Relaxed structures from a DFT study of an adatom of O on free-standing monolayer WSe2 (2H) under 2% biaxial tension

They can include metastable forms and reference structures, such as a clean host or a free molecule. Learned potentials proposed many of the starting structures, and made any amorphous part.

A slab (OSe72W36), relaxed in r2SCAN+rVV10:
109
Lattice="20.191 0 0 -10.0955 17.4859 0 0 0 19" pbc="T T F"
Se 0.123 2.015 7.824
Se 16.703 2.015 7.826
Se -1.682 4.873 7.832
Se 8.413 16.373 7.823
Se -8.399 16.508 7.829
Se 5.035 16.508 7.831
Se 3.401 1.942 7.854
Se 6.742 1.941 7.85
Se 10.086 1.941 7.852
Se 13.426 1.942 7.857
Se 1.699 4.89 7.856
Se 5.056 4.863 7.855
Se 8.414 4.859 7.853
Se 11.772 4.862 7.857
Se 15.127 4.89 7.858
Se -3.364 7.776 7.86
Se 0 7.776 7.86
Se 3.368 7.783 7.851
Se 6.732 7.772 7.853
Se 10.095 7.771 7.853
Se 13.459 7.782 7.852
Se -5.043 10.688 7.855
Se -1.682 10.688 7.854
Se 1.68 10.688 7.855
Se 5.04 10.679 7.851
Se 8.413 10.677 7.854
Se 11.787 10.678 7.851
Se -6.726 13.598 7.857
Se -3.362 13.599 7.853
Se -0.001 13.599 7.854
Se 3.362 13.599 7.858
Se 6.711 13.571 7.855
Se 10.115 13.571 7.854
Se -5.043 16.513 7.857
Se -1.681 16.511 7.854
Se 1.68 16.513 7.859
W 6.737 0.001 9.496
W 10.09 0.001 9.498
O 18.509 0.972 9.502
W 5.072 2.915 9.496
W 8.413 2.916 9.497
W 11.755 2.915 9.499
W -1.682 2.98 9.501
W 1.758 2.958 9.499
W 15.069 2.958 9.501
W -3.352 5.83 9.501
W -0.012 5.831 9.5
W 3.378 5.85 9.497
W 6.735 5.832 9.496
W 10.092 5.832 9.497
W 13.449 5.85 9.499
W -5.051 8.748 9.499
W 1.687 8.748 9.498
W 5.049 8.743 9.496
W 8.414 8.739 9.496
W 11.778 8.743 9.497
W -1.682 8.75 9.499
W 6.72 11.637 9.497
W 10.108 11.637 9.496
W -6.728 11.652 9.497
W -3.362 11.659 9.498
W -0.001 11.659 9.498
W 3.363 11.652 9.498
W 8.414 14.486 9.498
W -8.405 14.582 9.497
W -5.041 14.569 9.496
W -1.682 14.57 9.497
W 1.678 14.569 9.498
W 5.041 14.582 9.499
W -10.039 17.454 9.499
W -6.735 17.475 9.497
W 3.371 17.475 9.5
W 6.675 17.454 9.501
Se 3.403 1.942 11.14
Se 6.742 1.941 11.142
Se 10.084 1.941 11.144
Se 13.424 1.942 11.143
Se 1.701 4.89 11.141
Se 5.057 4.862 11.138
Se 8.413 4.859 11.14
Se 11.77 4.863 11.14
Se 15.126 4.89 11.143
Se -3.365 7.777 11.139
Se 0.001 7.777 11.139
Se 3.37 7.783 11.143
Se 6.732 7.771 11.139
Se 10.094 7.772 11.14
Se 13.457 7.784 11.145
Se -5.044 10.689 11.141
Se -1.682 10.689 11.142
Se 1.68 10.688 11.141
Se 5.041 10.678 11.143
Se 8.414 10.677 11.138
Se 11.786 10.679 11.143
Se -6.726 13.598 11.136
Se -3.363 13.6 11.141
Se -0.002 13.6 11.142
Se 3.362 13.598 11.138
Se 6.712 13.569 11.14
Se 10.116 13.57 11.14
Se -5.043 16.513 11.136
Se -1.683 16.511 11.14
Se 1.678 16.513 11.138
Se 0.126 2.015 11.175
Se 16.703 2.015 11.177
Se -1.681 4.874 11.17
Se 8.414 16.371 11.175
Se -8.398 16.506 11.166
Se 5.034 16.506 11.168

A slab (OSe72W36), relaxed in HSE06:
109
Lattice="20.1177 0 0 -10.0589 17.4225 0 0 0 19" pbc="T T F"
Se 0.121 2.006 7.834
Se 16.644 2.006 7.835
Se -1.676 4.858 7.835
Se 8.383 16.315 7.833
Se -8.366 16.445 7.832
Se 5.014 16.446 7.834
Se 3.389 1.934 7.859
Se 6.718 1.933 7.855
Se 10.049 1.933 7.857
Se 13.377 1.934 7.862
Se 5.037 4.844 7.86
Se 8.383 4.841 7.859
Se 11.729 4.844 7.862
Se 1.693 4.871 7.86
Se 15.073 4.871 7.862
Se -3.352 7.748 7.865
Se 0 7.748 7.865
Se 6.707 7.743 7.858
Se 10.059 7.742 7.859
Se 3.356 7.754 7.856
Se 13.41 7.753 7.857
Se -5.025 10.648 7.86
Se -1.676 10.649 7.859
Se 1.674 10.649 7.86
Se 5.022 10.639 7.856
Se 8.383 10.638 7.86
Se 11.744 10.638 7.856
Se -6.701 13.548 7.862
Se -3.35 13.549 7.858
Se -0.001 13.549 7.859
Se 3.349 13.548 7.864
Se 6.687 13.521 7.859
Se 10.079 13.52 7.859
Se -5.024 16.452 7.862
Se -1.675 16.451 7.859
Se 1.673 16.452 7.864
W 6.712 0.001 9.498
W 10.054 0.001 9.499
O 18.442 0.968 9.501
W 1.753 2.947 9.499
W 5.054 2.903 9.498
W 8.383 2.904 9.499
W 11.712 2.903 9.5
W 15.013 2.947 9.502
W -1.676 2.972 9.501
W -3.34 5.809 9.502
W -0.012 5.809 9.501
W 3.364 5.828 9.499
W 6.711 5.81 9.498
W 10.055 5.81 9.499
W 13.401 5.828 9.501
W -5.033 8.716 9.5
W -1.676 8.718 9.501
W 1.681 8.716 9.5
W 5.03 8.711 9.498
W 8.383 8.707 9.498
W 11.736 8.711 9.499
W -6.703 11.609 9.499
W -3.35 11.616 9.499
W -0.002 11.616 9.5
W 3.352 11.609 9.499
W 6.694 11.595 9.498
W 10.072 11.595 9.498
W 8.383 14.431 9.499
W -8.374 14.529 9.498
W -5.023 14.515 9.498
W -1.676 14.516 9.499
W 1.671 14.515 9.5
W 5.022 14.529 9.5
W -9.999 17.388 9.499
W -6.71 17.41 9.498
W 3.358 17.41 9.501
W 6.647 17.388 9.501
Se 3.39 1.934 11.138
Se 6.717 1.933 11.141
Se 10.048 1.933 11.142
Se 13.376 1.934 11.141
Se 5.038 4.844 11.136
Se 8.383 4.841 11.138
Se 11.728 4.844 11.138
Se 1.694 4.871 11.139
Se 15.072 4.871 11.141
Se -3.353 7.749 11.137
Se 0.001 7.748 11.137
Se 6.708 7.742 11.138
Se 10.058 7.743 11.138
Se 3.357 7.754 11.142
Se 13.409 7.755 11.143
Se -5.026 10.649 11.139
Se 1.674 10.649 11.139
Se 5.023 10.639 11.141
Se 8.383 10.638 11.136
Se 11.744 10.639 11.141
Se -1.676 10.65 11.141
Se -6.701 13.548 11.134
Se -3.35 13.55 11.139
Se -0.002 13.55 11.14
Se 3.349 13.548 11.136
Se 6.688 13.52 11.138
Se 10.079 13.52 11.138
Se -5.024 16.452 11.134
Se -1.676 16.451 11.138
Se 1.672 16.452 11.136
Se 0.123 2.005 11.167
Se 16.644 2.005 11.168
Se -1.675 4.858 11.168
Se 8.384 16.314 11.166
Se -8.365 16.445 11.165
Se 5.014 16.445 11.167

A slab (OSe72W36, charge +2), relaxed in HSE06:
109
Lattice="20.1177 0 0 -10.0589 17.4225 0 0 0 19" pbc="T T F"
Se 10.039 1.926 7.708
Se 13.386 1.93 7.706
Se 16.734 1.951 7.733
Se 5.006 4.809 7.748
Se 8.361 4.821 7.709
Se 11.717 4.83 7.695
Se 15.074 4.841 7.715
Se -3.359 7.742 7.707
Se 0.006 7.739 7.736
Se 3.348 7.726 7.731
Se 6.694 7.722 7.7
Se 10.046 7.723 7.68
Se 13.403 7.73 7.682
Se -5.015 10.628 7.677
Se -1.667 10.638 7.702
Se 1.682 10.645 7.709
Se 5.028 10.642 7.695
Se 8.37 10.623 7.678
Se 11.733 10.622 7.676
Se -6.675 13.514 7.682
Se -3.343 13.543 7.709
Se 0.008 13.55 7.705
Se 6.711 13.546 7.707
Se 10.051 13.522 7.683
Se 3.362 13.555 7.705
Se -8.342 16.424 7.744
Se -4.998 16.436 7.724
Se 8.382 16.442 7.701
Se -1.678 16.453 7.724
Se 1.68 16.453 7.713
Se 5.056 16.472 7.744
Se 6.67 1.931 7.752
Se 1.66 4.781 7.841
Se -1.681 4.884 7.757
Se 3.263 1.914 7.912
Se -0.074 1.955 7.955
W 11.713 2.9 9.345
W 10.044 5.8 9.335
W 13.388 5.808 9.338
W 5.036 8.715 9.345
W 8.38 8.696 9.327
W 11.724 8.692 9.319
W 15.072 8.71 9.33
W -3.352 11.596 9.336
W 0.004 11.616 9.346
W 3.362 11.618 9.344
W 6.711 11.599 9.333
W 10.049 11.586 9.317
W 13.425 11.581 9.317
W 11.76 14.434 9.329
W 1.684 14.515 9.349
W 8.4 14.51 9.348
W 13.405 0.005 9.358
W 16.8 0.02 9.395
W 5.033 2.911 9.431
W 8.377 2.893 9.361
W 15.04 2.903 9.36
W 18.275 3.008 9.431
W 0.008 5.85 9.422
W 3.369 5.815 9.406
W 6.697 5.799 9.36
W 16.734 5.833 9.37
W -1.683 8.716 9.356
W 1.679 8.724 9.366
W -5.026 14.499 9.356
W -1.664 14.509 9.352
W 5.037 14.511 9.352
W 10.054 17.226 9.398
W -6.619 17.325 9.429
W -3.352 17.403 9.384
W 0.002 17.42 9.356
W 1.616 2.983 9.64
O 0.694 1.22 10.656
Se 6.733 1.925 11.03
Se 10.055 1.93 10.998
Se 13.368 1.935 11
Se 16.655 1.946 11.046
Se 8.386 4.838 10.992
Se 11.714 4.841 10.98
Se 5.059 4.861 11.047
Se 15.038 4.852 10.994
Se 6.714 7.748 10.984
Se 10.054 7.736 10.97
Se 13.391 7.744 10.971
Se -3.386 7.779 10.993
Se -0.003 7.807 11.026
Se 3.374 7.786 11.009
Se -5.032 10.631 10.974
Se 8.384 10.625 10.97
Se 11.732 10.621 10.955
Se -1.678 10.654 10.988
Se 1.685 10.667 10.992
Se 5.039 10.65 10.983
Se -6.689 13.477 10.978
Se -3.341 13.522 10.984
Se 0.01 13.545 10.992
Se 3.36 13.547 10.991
Se 6.716 13.527 10.98
Se 10.065 13.492 10.972
Se -8.306 16.275 11.014
Se -1.654 16.436 11.004
Se 1.679 16.447 10.995
Se 5.028 16.447 10.995
Se 8.373 16.409 11.048
Se 3.427 1.899 11.111
Se -1.734 4.984 11.084
Se 1.728 5.002 11.124
Se -4.962 16.387 11.059
Se -0.289 2.568 11.324

A slab (OSe72W36, charge +2), relaxed in HSE06:
109
Lattice="20.1177 0 0 -10.0589 17.4225 0 0 0 19" pbc="T T F"
Se 3.356 1.944 7.135
Se 6.713 1.934 7.133
Se 10.052 1.934 7.133
Se 13.41 1.944 7.136
Se 0 1.958 7.114
Se 16.766 1.958 7.115
Se 1.685 4.843 7.135
Se 5.026 4.84 7.134
Se 8.383 4.847 7.131
Se 11.74 4.84 7.134
Se 15.081 4.843 7.135
Se -1.676 4.851 7.138
Se -3.348 7.743 7.136
Se -0.004 7.743 7.136
Se 6.711 7.74 7.134
Se 10.055 7.74 7.134
Se 3.353 7.751 7.134
Se 13.413 7.751 7.134
Se -5.033 10.644 7.136
Se 1.681 10.644 7.136
Se 5.022 10.639 7.136
Se 8.383 10.65 7.139
Se 11.743 10.639 7.135
Se -1.676 10.654 7.135
Se -3.346 13.547 7.135
Se -0.006 13.547 7.135
Se 6.694 13.529 7.113
Se 10.071 13.529 7.112
Se -6.703 13.554 7.139
Se 3.351 13.554 7.14
Se -8.351 16.443 7.111
Se 4.999 16.443 7.112
Se -5.028 16.452 7.134
Se -1.676 16.46 7.134
Se 1.676 16.451 7.135
Se 8.383 16.461 7.179
W 0.079 0.033 8.754
W 3.354 0.004 8.773
W 13.412 0.004 8.773
W 16.687 0.033 8.754
W -1.676 2.912 8.775
W 1.664 2.904 8.773
W 5.04 2.901 8.774
W 8.383 2.916 8.774
W 11.726 2.901 8.774
W 15.102 2.904 8.773
W 0.01 5.805 8.778
W 3.354 5.82 8.777
W 6.701 5.803 8.775
W 10.065 5.803 8.775
W 13.411 5.82 8.777
W 16.755 5.805 8.778
W -5.023 8.707 8.778
W -1.676 8.723 8.778
W 1.671 8.707 8.778
W 5.035 8.705 8.778
W 8.383 8.715 8.776
W 11.731 8.705 8.777
W -6.705 11.618 8.778
W -3.358 11.611 8.777
W 0.007 11.611 8.778
W 3.353 11.618 8.778
W 6.692 11.614 8.775
W 10.073 11.615 8.775
W 8.383 14.449 8.753
W -5.017 14.515 8.777
W -1.676 14.529 8.777
W 1.665 14.515 8.777
W 5.045 14.519 8.773
W 11.721 14.519 8.772
W -3.357 17.419 8.776
W 0.005 17.419 8.776
Se 8.383 16.468 10.256
Se -0.001 1.938 10.423
Se 3.355 1.943 10.413
Se 6.713 1.935 10.417
Se 10.053 1.935 10.417
Se 13.411 1.943 10.413
Se 16.766 1.938 10.423
Se -1.676 4.846 10.417
Se 1.685 4.838 10.418
Se 5.026 4.838 10.417
Se 8.383 4.847 10.418
Se 11.74 4.838 10.417
Se 15.081 4.839 10.418
Se -3.348 7.742 10.419
Se -0.005 7.742 10.419
Se 3.353 7.75 10.421
Se 6.711 7.74 10.419
Se 10.055 7.74 10.418
Se 13.413 7.75 10.421
Se -5.033 10.645 10.42
Se 1.681 10.644 10.42
Se 5.025 10.642 10.42
Se 11.741 10.642 10.419
Se -1.676 10.654 10.42
Se 8.383 10.652 10.413
Se -3.347 13.548 10.42
Se -0.005 13.548 10.42
Se 6.711 13.542 10.424
Se 10.055 13.542 10.423
Se -6.709 13.558 10.413
Se 3.357 13.558 10.414
Se -8.37 16.451 10.423
Se -5.032 16.453 10.417
Se -1.676 16.461 10.42
Se 1.68 16.453 10.417
Se 5.018 16.452 10.424
O 8.383 16.486 11.889

A slab (OSe72W36, charge +1, net moment 1 μB), relaxed in HSE06:
109
Lattice="20.1177 0 0 -10.0589 17.4225 0 0 0 19" pbc="T T F"
Se 3.355 1.936 7.138
Se 6.707 1.938 7.138
Se 10.06 1.936 7.138
Se 13.407 1.936 7.138
Se 0.011 1.961 7.111
Se 16.757 1.965 7.111
Se -1.677 4.843 7.14
Se 1.679 4.85 7.135
Se 5.034 4.841 7.138
Se 8.381 4.837 7.138
Se 11.733 4.844 7.138
Se 15.088 4.848 7.135
Se -3.354 7.749 7.139
Se 0.003 7.746 7.139
Se 3.351 7.742 7.139
Se 6.704 7.744 7.138
Se 10.063 7.741 7.138
Se 13.412 7.742 7.139
Se -5.024 10.646 7.139
Se -1.678 10.645 7.141
Se 1.673 10.648 7.14
Se 5.027 10.641 7.135
Se 8.382 10.641 7.137
Se 11.74 10.643 7.135
Se -6.702 13.546 7.14
Se 0.001 13.549 7.14
Se 3.346 13.546 7.139
Se 6.685 13.535 7.112
Se 10.082 13.531 7.111
Se -3.352 13.552 7.14
Se 5.007 16.448 7.113
Se -8.358 16.451 7.112
Se -5.018 16.454 7.135
Se -1.678 16.451 7.139
Se 1.667 16.456 7.135
Se 8.381 16.451 7.173
W 0.06 0.038 8.75
W 16.703 0.043 8.75
W 8.386 14.439 8.749
W 6.71 0.003 8.779
W 10.053 -0.001 8.779
W 1.672 2.914 8.772
W 5.03 2.905 8.777
W 8.384 2.902 8.779
W 11.734 2.909 8.777
W 15.09 2.91 8.771
W 18.443 2.893 8.768
W -3.355 5.814 8.777
W 0.001 5.81 8.778
W 3.357 5.806 8.779
W 6.709 5.81 8.779
W 10.055 5.807 8.779
W 13.413 5.806 8.778
W -1.674 8.709 8.781
W 1.678 8.714 8.781
W 5.025 8.709 8.779
W 8.385 8.706 8.777
W 11.737 8.713 8.779
W 15.086 8.711 8.78
W -6.702 11.608 8.778
W -3.351 11.618 8.781
W -0.004 11.614 8.781
W 3.355 11.609 8.778
W 6.7 11.62 8.771
W 10.063 11.616 8.771
W -8.387 14.525 8.769
W -5.028 14.521 8.778
W -1.674 14.516 8.781
W 1.675 14.524 8.778
W 5.03 14.52 8.77
W -6.701 17.411 8.772
W 3.352 17.412 8.772
Se 8.378 16.447 10.254
Se 0.007 1.94 10.416
Se 3.351 1.933 10.41
Se 6.705 1.939 10.419
Se 10.062 1.936 10.419
Se 13.412 1.933 10.41
Se 16.76 1.944 10.417
Se -1.677 4.832 10.41
Se 1.677 4.843 10.418
Se 5.033 4.839 10.419
Se 8.381 4.837 10.42
Se 11.734 4.842 10.419
Se 15.09 4.841 10.417
Se -3.354 7.745 10.421
Se 0.003 7.743 10.421
Se 3.352 7.741 10.42
Se 6.705 7.745 10.419
Se 10.061 7.743 10.419
Se 13.41 7.741 10.42
Se -5.026 10.647 10.421
Se -1.678 10.644 10.422
Se 1.676 10.65 10.421
Se 5.033 10.646 10.418
Se 8.381 10.646 10.41
Se 11.734 10.648 10.418
Se 6.703 13.548 10.417
Se 10.064 13.546 10.417
Se -6.711 13.551 10.411
Se -3.354 13.553 10.421
Se 0.003 13.551 10.421
Se 3.355 13.55 10.412
Se -8.379 16.459 10.416
Se -5.025 16.456 10.418
Se -1.678 16.452 10.421
Se 1.674 16.458 10.418
Se 5.027 16.456 10.416
O 8.372 16.439 11.889

A slab (OSe72W36, charge +1, net moment 1 μB), relaxed in HSE06:
109
Lattice="20.1177 0 0 -10.0589 17.4225 0 0 0 19" pbc="T T F"
Se 6.665 1.934 7.732
Se 10.037 1.932 7.695
Se 13.39 1.934 7.691
Se 16.747 1.958 7.724
Se 5.001 4.816 7.74
Se 8.356 4.827 7.699
Se 11.717 4.834 7.679
Se 15.078 4.845 7.698
Se -1.676 4.887 7.74
Se -3.355 7.748 7.686
Se 3.352 7.741 7.718
Se 6.691 7.729 7.689
Se 10.043 7.728 7.67
Se 13.403 7.734 7.666
Se 0.008 7.751 7.719
Se -5.013 10.632 7.661
Se -1.663 10.649 7.682
Se 8.37 10.63 7.669
Se 11.733 10.626 7.659
Se 1.686 10.656 7.692
Se 5.03 10.652 7.686
Se -6.667 13.511 7.665
Se -3.335 13.547 7.685
Se 10.049 13.524 7.674
Se 0.012 13.559 7.689
Se 3.366 13.565 7.693
Se 6.71 13.554 7.69
Se -8.325 16.392 7.714
Se -5.005 16.444 7.711
Se -1.678 16.461 7.708
Se 1.684 16.461 7.696
Se 5.063 16.479 7.729
Se 8.395 16.452 7.691
Se 1.669 4.814 7.816
Se 3.238 1.937 7.905
Se -0.047 1.973 7.927
W 10.064 0.001 9.339
W 13.408 0.01 9.342
W 8.37 2.895 9.346
W 11.715 2.906 9.328
W 15.045 2.91 9.343
W 6.694 5.808 9.348
W 10.045 5.803 9.32
W 13.39 5.812 9.319
W -1.683 8.728 9.335
W 1.681 8.738 9.349
W 5.038 8.725 9.335
W 8.376 8.701 9.315
W 11.726 8.698 9.303
W 15.077 8.712 9.31
W -3.347 11.606 9.315
W 0.008 11.624 9.328
W 3.362 11.628 9.33
W 6.712 11.613 9.321
W 10.054 11.586 9.303
W 13.424 11.58 9.299
W 11.768 14.426 9.314
W -5.011 14.493 9.334
W -1.666 14.514 9.333
W 1.687 14.525 9.333
W 5.044 14.519 9.339
W 8.387 14.514 9.333
W 16.802 0.028 9.379
W 5.037 2.911 9.413
W 18.303 3.012 9.415
W 3.36 5.834 9.393
W 16.738 5.841 9.35
W 0.008 5.861 9.404
W 10.104 17.237 9.361
W -6.648 17.314 9.41
W -3.353 17.412 9.365
W 1.593 3.032 9.622
O 0.758 1.277 10.604
Se 11.735 10.625 10.94
Se 6.728 1.926 11.015
Se 10.054 1.935 10.979
Se 13.373 1.941 10.981
Se 16.667 1.956 11.022
Se 8.383 4.842 10.975
Se 11.717 4.845 10.963
Se 5.05 4.861 11.028
Se 15.044 4.858 10.974
Se 10.055 7.74 10.953
Se 13.395 7.748 10.951
Se -3.382 7.785 10.972
Se -0.007 7.82 11.004
Se 3.372 7.802 10.996
Se 6.713 7.754 10.974
Se -5.028 10.635 10.951
Se 8.386 10.632 10.955
Se -1.676 10.663 10.966
Se 1.685 10.677 10.977
Se 5.04 10.662 10.969
Se -6.677 13.476 10.959
Se -3.335 13.526 10.967
Se 6.716 13.539 10.972
Se 10.062 13.497 10.952
Se 0.011 13.553 10.972
Se 3.363 13.559 10.975
Se -8.313 16.262 10.999
Se -4.971 16.389 11.031
Se -1.656 16.443 10.983
Se 8.4 16.427 11.018
Se 1.681 16.454 10.979
Se 5.035 16.457 10.98
Se 3.41 1.916 11.077
Se -1.731 4.986 11.055
Se 1.713 5.029 11.115
Se -0.291 2.532 11.341

A slab (OSe72W36), relaxed in HSE06:
109
Lattice="20.1177 0 0 -10.0589 17.4225 0 0 0 19" pbc="T T F"
Se 6.687 1.926 7.725
Se 10.057 1.927 7.71
Se 13.428 1.926 7.725
Se 5.021 4.812 7.714
Se 8.377 4.815 7.688
Se 11.737 4.815 7.688
Se 15.094 4.812 7.714
Se -1.675 4.858 7.721
Se 1.672 4.858 7.721
Se -0.002 7.747 7.696
Se 6.702 7.72 7.664
Se 10.057 7.715 7.664
Se 13.412 7.72 7.664
Se -3.355 7.753 7.666
Se 3.352 7.753 7.666
Se -5.024 10.644 7.66
Se 5.02 10.644 7.661
Se 8.378 10.625 7.657
Se 11.737 10.625 7.657
Se -1.676 10.661 7.667
Se 1.673 10.661 7.667
Se -6.692 13.538 7.683
Se 6.689 13.537 7.684
Se 10.058 13.531 7.694
Se -3.357 13.567 7.688
Se -0.002 13.568 7.688
Se 3.354 13.566 7.688
Se -1.689 16.464 7.709
Se 1.685 16.464 7.709
Se 3.315 1.932 7.781
Se 16.8 1.932 7.781
Se -8.416 16.444 7.8
Se 8.412 16.444 7.8
Se -5.071 16.475 7.757
Se 5.067 16.475 7.756
Se -0.001 1.875 8.044
W 8.378 2.897 9.347
W 11.737 2.897 9.346
W -3.363 5.85 9.333
W 3.36 5.85 9.333
W 6.709 5.801 9.324
W 10.057 5.792 9.318
W 13.405 5.801 9.324
W -1.687 8.734 9.312
W 1.684 8.735 9.312
W 5.032 8.712 9.3
W 8.379 8.692 9.298
W 11.735 8.692 9.297
W 15.082 8.712 9.3
W -3.353 11.617 9.31
W -0.002 11.623 9.313
W 3.349 11.617 9.31
W 6.699 11.587 9.303
W 10.057 11.574 9.303
W 13.415 11.588 9.303
W -5.031 14.499 9.346
W -1.68 14.521 9.334
W 1.677 14.52 9.334
W 5.027 14.499 9.345
W -0.002 17.415 9.348
W 5.025 2.889 9.381
W 15.09 2.889 9.381
W -0.002 5.836 9.362
W 8.354 14.446 9.352
W 11.761 14.446 9.352
W -6.732 17.414 9.438
W -3.353 17.421 9.367
W 3.35 17.421 9.366
W 6.729 17.414 9.437
W 1.75 3.027 9.453
W 18.365 3.027 9.453
W 10.057 17.232 9.572
Se 6.707 7.745 10.946
Se 10.057 7.734 10.941
Se 13.407 7.745 10.945
Se -5.028 10.636 10.943
Se 5.025 10.636 10.943
Se 8.378 10.614 10.939
Se 11.736 10.614 10.939
Se 6.718 1.933 11.006
Se 10.058 1.932 10.984
Se 13.397 1.933 11.006
Se 8.384 4.843 10.969
Se 11.73 4.843 10.968
Se 5.039 4.863 10.977
Se 15.075 4.862 10.977
Se -1.736 4.992 11.039
Se 1.733 4.992 11.039
Se -3.37 7.789 10.957
Se -0.002 7.799 10.961
Se 3.367 7.789 10.957
Se -1.679 10.661 10.952
Se 1.676 10.662 10.952
Se -6.68 13.478 10.976
Se -3.347 13.534 10.97
Se -0.002 13.546 10.964
Se 3.344 13.534 10.97
Se 6.677 13.478 10.976
Se 10.057 13.47 10.969
Se -5.011 16.425 11.013
Se -1.672 16.442 10.99
Se 1.668 16.442 10.989
Se 5.008 16.425 11.013
Se 3.365 1.946 11.066
Se 16.75 1.945 11.066
Se -8.302 16.264 11.071
Se 8.298 16.264 11.071
O -0.003 0.833 11.343
Se -0.001 2.563 11.267

A slab (OSe72W36, charge -1, net moment 1 μB), relaxed in HSE06:
109
Lattice="20.1177 0 0 -10.0589 17.4225 0 0 0 19" pbc="T T F"
Se 3.354 1.938 7.131
Se 6.706 1.936 7.127
Se 10.058 1.936 7.127
Se 13.411 1.938 7.131
Se 0.006 1.96 7.108
Se 16.759 1.96 7.108
Se -1.676 4.843 7.132
Se 1.678 4.847 7.126
Se 5.03 4.84 7.127
Se 8.383 4.839 7.128
Se 11.735 4.84 7.127
Se 15.087 4.848 7.125
Se -3.352 7.745 7.128
Se 0 7.745 7.128
Se 3.352 7.744 7.129
Se 6.705 7.741 7.128
Se 10.06 7.741 7.128
Se 13.414 7.744 7.129
Se -5.026 10.645 7.129
Se -1.676 10.647 7.13
Se 1.674 10.645 7.129
Se 5.025 10.64 7.127
Se 8.383 10.645 7.131
Se 11.741 10.64 7.126
Se -6.702 13.549 7.132
Se -3.351 13.549 7.128
Se -0.002 13.549 7.128
Se 3.349 13.549 7.132
Se 6.688 13.533 7.111
Se 10.077 13.533 7.111
Se -8.359 16.448 7.109
Se 5.007 16.448 7.11
Se -5.022 16.453 7.127
Se -1.676 16.454 7.129
Se 1.669 16.453 7.127
Se 8.383 16.456 7.18
W 0.067 0.041 8.748
W 16.699 0.041 8.748
W 8.383 14.444 8.749
W 6.707 0.002 8.764
W 10.058 0.001 8.764
W 1.67 2.914 8.761
W 5.032 2.905 8.763
W 8.382 2.903 8.763
W 11.733 2.905 8.762
W 15.095 2.915 8.76
W 18.442 2.897 8.76
W -3.357 5.812 8.764
W 0.004 5.811 8.764
W 3.354 5.808 8.764
W 6.705 5.807 8.763
W 10.06 5.807 8.763
W 13.411 5.808 8.764
W -5.028 8.711 8.765
W -1.676 8.71 8.766
W 1.675 8.711 8.765
W 5.028 8.709 8.764
W 8.383 8.707 8.763
W 11.737 8.709 8.764
W -6.704 11.61 8.764
W -3.352 11.615 8.766
W 0 11.615 8.766
W 3.351 11.61 8.764
W 6.697 11.613 8.761
W 10.069 11.613 8.761
W -8.385 14.523 8.76
W -5.024 14.518 8.764
W -1.676 14.517 8.765
W 1.671 14.518 8.764
W 5.032 14.522 8.76
W -6.702 17.414 8.761
W 3.349 17.415 8.76
Se 8.382 16.455 10.248
Se 0.005 1.945 10.406
Se 3.352 1.937 10.393
Se 6.706 1.936 10.4
Se 10.059 1.936 10.4
Se 13.413 1.937 10.392
Se 16.759 1.946 10.405
Se -1.676 4.838 10.394
Se 1.678 4.843 10.401
Se 5.03 4.839 10.4
Se 8.383 4.839 10.399
Se 11.735 4.839 10.4
Se 15.087 4.844 10.401
Se -3.353 7.744 10.402
Se 0 7.743 10.402
Se 3.353 7.743 10.4
Se 6.706 7.742 10.399
Se 10.059 7.742 10.399
Se 13.413 7.743 10.4
Se -5.028 10.646 10.402
Se -1.676 10.647 10.401
Se 1.675 10.646 10.401
Se 5.027 10.643 10.4
Se 8.383 10.647 10.393
Se 11.738 10.643 10.401
Se -3.352 13.55 10.402
Se -0.001 13.55 10.402
Se 6.7 13.541 10.402
Se 10.065 13.541 10.403
Se -6.706 13.552 10.394
Se 3.354 13.552 10.394
Se -8.372 16.454 10.405
Se -5.025 16.454 10.4
Se -1.676 16.455 10.399
Se 1.672 16.454 10.4
Se 5.02 16.455 10.403
O 8.382 16.459 11.892
